Relaxed point defects in TlSr2Cl5 (P21/c)

Each is one defect in a periodic cell, named by the atoms that it adds and removes. Nearby atoms may have rearranged, and its site needn't be the most stable one. Unless it was free, the lattice is the bulk crystal's, which may come from another functional.

One Cl vacancy (Cl39Sr16Tl8, net moment 1 μB), relaxed in r2SCAN+rVV10:
63
Lattice="8.927 -7.8016 0.0113 8.927 7.8016 0.0113 17.8263 0 12.5487" pbc="T T T"
Cl 15.877 -0.352 0.035
Cl 7.004 -0.336 0.028
Sr 6.679 -3.326 0.08
Sr 6.674 4.448 0.09
Cl 13.053 5.283 1.123
Cl 13.056 -2.667 1.192
Cl 9.274 -2.629 1.223
Cl 9.264 5.174 1.222
Sr 8.947 0.214 2.218
Tl 13.412 0.192 2.193
Sr 17.794 0.218 2.224
Cl 7.024 2.582 2.323
Cl 15.889 2.631 2.334
Tl 4.514 0.387 2.371
Cl 10.882 -5.425 2.745
Cl 10.955 2.427 2.755
Cl 6.899 -1.458 3.547
Cl 15.82 -1.515 3.548
Cl 10.819 -1.278 3.959
Cl 19.752 -1.274 3.951
Sr 17.85 4.131 4.043
Sr 17.856 -3.662 4.057
Tl 13.308 4.247 4.154
Tl 13.476 -4.246 4.339
Cl 17.472 -6.509 5.069
Cl 17.442 1.284 5.054
Cl 13.718 1.363 5.2
Sr 11.161 0.557 6.183
Sr 20.019 0.591 6.159
Cl 19.778 3.55 6.249
Cl 19.783 -4.233 6.252
Cl 15.914 -3.574 6.318
Cl 15.925 4.269 6.303
Sr 15.571 -0.569 6.353
Sr 24.626 -0.574 6.399
Cl 22.005 -1.171 7.26
Cl 13.032 -1.303 7.444
Cl 18.183 -1.254 7.478
Cl 18.237 6.528 7.523
Tl 22.383 -4.193 8.356
Tl 22.363 3.581 8.421
Sr 17.858 -4.107 8.508
Sr 17.839 3.684 8.514
Cl 15.895 1.312 8.58
Cl 24.866 1.312 8.592
Cl 19.847 1.484 9.006
Cl 28.805 1.506 9.032
Cl 24.73 -2.381 9.785
Cl 24.733 5.388 9.805
Cl 19.762 -2.58 10.211
Cl 28.683 -2.607 10.255
Sr 17.805 -0.203 10.316
Sr 26.767 -0.2 10.349
Tl 31.136 -0.322 10.486
Tl 22.191 -0.336 10.565
Cl 26.386 -5.159 11.33
Cl 26.417 2.646 11.336
Cl 22.619 -5.169 11.374
Cl 22.618 2.59 11.385
Sr 28.987 -4.466 12.483
Cl 19.728 0.35 12.512
Cl 28.713 0.366 12.536
Sr 29.007 3.379 12.479
